Relaxed surfaces of Si3GeC4 (I-42m)

Miller indices refer to the conventional cell with roughly a = 4.4 Å, c = 8.8 Å. A slab's termination, or an adsorbate's site, needn't be the most stable one. Unless it was free, the lattice is the bulk crystal's, which may come from another functional.

A (001) slab (12 C, 3 Ge and 9 Si atoms), relaxed in r2SCAN with the first 8 atoms held:
24
Lattice="4.4094 0 0 0 4.4094 0 0 0 25.9856" pbc="T T F"
C 3.346 1.064 11.356
C 1.064 3.346 11.356
Si 2.205 0 12.427
Si 0 2.205 12.427
C 1.141 1.141 13.498
C 3.268 3.268 13.498
Ge 0 0 14.63
Si 2.205 2.205 14.63
C 2.693 1.717 7.163
C 1.717 2.693 7.163
Si 2.205 0 7.943
Si 0 2.205 7.943
C 0.993 0.993 9.071
C 3.417 3.417 9.071
Ge 2.205 2.205 10.18
Si 0 0 10.257
C 3.269 1.141 15.757
C 1.141 3.269 15.757
Si 2.205 0 16.832
Si 0 2.205 16.832
C 1.08 1.08 17.889
C 3.329 3.329 17.889
Si 0 0 18.948
Ge 2.205 2.205 19.172

A (110) slab (16 C, 4 Ge and 12 Si atoms), relaxed in r2SCAN with the first 16 atoms held:
32
Lattice="5.3975 0 0 -1.7953 5.0901 0 0 0 24.8672" pbc="T T F"
Si 0 0 10.068
C 1.793 0.574 10.068
Ge 1.801 2.545 10.068
C 3.657 3.208 10.068
Si 2.699 0 11.627
C 4.474 0.654 11.572
Si -0.898 2.545 11.627
C 0.877 3.199 11.681
Ge 0 0 13.186
C 1.856 0.663 13.186
Si 1.801 2.545 13.186
C 3.594 3.119 13.186
Si 2.699 0 14.745
Si -0.898 2.545 14.745
C 0.877 3.199 14.69
C 4.474 0.654 14.799
C 1.82 0.676 6.968
C 3.57 3.148 6.968
Si 1.97 2.425 7.197
Ge -1.652 4.989 7.153
C 0.846 3.221 8.421
Si 2.685 0.007 8.456
C 4.437 0.679 8.543
Si 4.489 2.555 8.456
C 1.764 0.595 16.321
C 3.628 3.228 16.321
Si 5.385 0.009 16.366
Ge 1.801 2.545 16.353
Si -0.724 2.431 17.623
Si 1.069 4.964 17.623
C 4.441 0.677 17.815
C 0.835 3.229 17.921

A (102) slab (28 C, 7 Ge and 21 Si atoms), relaxed in r2SCAN:
56
Lattice="4.4094 0 0 0 12.4665 0 0 0 23.3475" pbc="T T F"
C 3.313 0.049 6.996
C 3.173 3.125 6.958
C 3.279 9.296 7.014
C 3.246 6.224 7.054
Si 2.399 1.557 7.239
Si 2.39 4.686 7.248
Ge 2.376 10.912 7.195
Si 2.398 7.77 7.258
C 1.086 1.503 8.546
Ge 4.388 3.116 8.501
C 1.09 4.724 8.546
Si 4.388 6.232 8.503
C 1.015 7.794 8.486
Si 4.383 9.351 8.495
Si 4.382 12.456 8.507
C 1.016 10.9 8.586
C 3.254 0.002 10.063
Si 2.188 1.554 10.127
Si 2.192 4.67 10.131
C 3.332 6.181 10.115
Ge 2.192 7.791 10.127
C 3.337 9.396 10.104
Si 2.191 10.904 10.122
C 3.254 3.106 10.158
C 1.035 4.675 11.627
C 1.112 1.6 11.67
Si 4.38 3.11 11.673
Si 4.38 6.228 11.674
C 1.035 7.781 11.721
Si 4.38 9.347 11.674
C 1.112 10.856 11.677
Ge 4.377 12.462 11.674
Si 2.191 1.553 13.225
C 3.337 3.06 13.244
Ge 2.192 4.666 13.22
C 3.332 6.276 13.232
Si 2.192 7.787 13.216
C 3.254 9.351 13.189
Si 2.188 10.903 13.221
C 3.254 12.454 13.285
Si 4.382 0.001 14.841
C 1.016 1.556 14.762
Si 4.388 6.224 14.845
C 1.09 7.732 14.801
Ge 4.388 9.341 14.847
C 1.086 10.954 14.802
Si 4.383 3.105 14.852
C 1.015 4.663 14.862
Si 2.398 4.686 16.089
Si 2.39 7.771 16.1
Si 2.399 10.899 16.109
Ge 2.376 1.544 16.152
C 3.279 3.161 16.334
C 3.246 6.233 16.294
C 3.173 9.331 16.39
C 3.313 12.408 16.351

A (112) slab (20 C, 5 Ge and 15 Si atoms), relaxed in r2SCAN with the first 8 atoms held:
40
Lattice="5.3975 0 0 0 6.2358 0 0 0 24.7436" pbc="T T F"
Ge 5.392 0 12.04
Si 2.693 1.559 12.04
Si 5.392 3.118 12.04
Si 2.693 4.677 12.04
C 3.599 3.118 12.614
C 3.536 0 12.703
C 0.918 1.614 12.694
C 0.918 4.622 12.694
Ge 3.575 0 6.493
Si 0.887 1.546 7.136
Si 0.887 4.69 7.136
Si 3.62 3.118 7.28
C 1.818 3.118 7.481
C 1.758 0 7.568
C 4.502 1.581 7.571
C 4.502 4.655 7.571
Si 1.796 0 9.466
Si 4.489 1.545 9.482
Ge 1.803 3.118 9.541
Si 4.489 4.691 9.482
C 0.003 0 10.064
C 2.72 1.493 10.145
C 2.72 4.742 10.145
C 5.332 3.118 10.151
Si 0.895 1.555 14.528
Si 0.895 4.681 14.528
Si 3.596 0 14.667
Ge 3.587 3.118 14.662
C 4.571 1.511 15.183
C 4.571 4.724 15.183
C 1.69 0 15.284
C 1.621 3.118 15.314
C 0.966 0 16.868
C 1.001 3.118 16.897
Si 5.215 1.563 16.963
Si 5.215 4.673 16.963
Si 2.706 3.118 17.737
Ge 2.694 0 17.79
C 3.628 1.605 17.924
C 3.628 4.631 17.924

A (116) slab (32 C, 8 Ge and 24 Si atoms), relaxed in r2SCAN with the first 24 atoms held:
64
Lattice="6.2358 0 0 0 10.3393 0 0 0 24.4971" pbc="T T F"
C 3.118 1.813 10.904
C 0 1.912 10.858
C 1.614 7.058 10.936
C 4.622 7.058 10.936
Si 0 3.755 11.24
Ge 3.118 3.755 11.24
Si 1.559 8.925 11.24
Si 4.677 8.925 11.24
C 0 9.331 12.233
C 3.118 9.43 12.186
C 1.504 4.237 12.264
C 4.731 4.237 12.264
Ge 0 0.934 12.569
Si 3.118 0.934 12.569
Si 1.559 6.104 12.569
Si 4.677 6.104 12.569
C 0 6.61 13.515
C 1.614 1.417 13.593
C 4.622 1.417 13.593
C 3.118 6.511 13.561
Si 1.559 3.283 13.898
Si 4.677 3.283 13.898
Si 0 8.453 13.898
Ge 3.118 8.453 13.898
Ge 0 1.449 7.097
C 0.737 5.3 7.196
C 5.499 5.3 7.196
Si 1.446 6.938 7.456
Si 4.79 6.938 7.456
Si 3.118 1.526 7.713
C 0 7.884 8.046
C 3.118 7.5 8.106
C 1.567 2.29 8.227
C 4.669 2.29 8.227
Si 1.483 4.174 8.51
Si 4.753 4.174 8.51
Ge 3.118 9.509 8.548
Si 0 9.664 8.571
C 3.118 4.727 9.383
C 0 4.588 9.628
C 1.522 9.887 9.641
C 4.714 9.887 9.641
Si 1.552 1.399 9.932
Si 4.684 1.399 9.932
Ge 0 6.561 9.904
Si 3.118 6.564 9.882
C 1.506 8.97 14.769
C 4.729 8.97 14.769
C 3.118 3.809 14.924
C 0 3.644 14.954
Si 1.563 0.426 15.199
Si 4.673 0.426 15.199
Ge 0 5.764 15.418
Si 3.118 5.807 15.372
C 3.118 0.312 16.243
C 1.615 6.488 16.247
C 4.621 6.488 16.247
C 0 0.43 16.27
Si 1.552 8.338 16.549
Si 4.684 8.338 16.549
Si 0 2.624 16.594
Ge 3.118 2.825 16.691
C 0 9.448 16.896
C 3.118 9.378 16.87
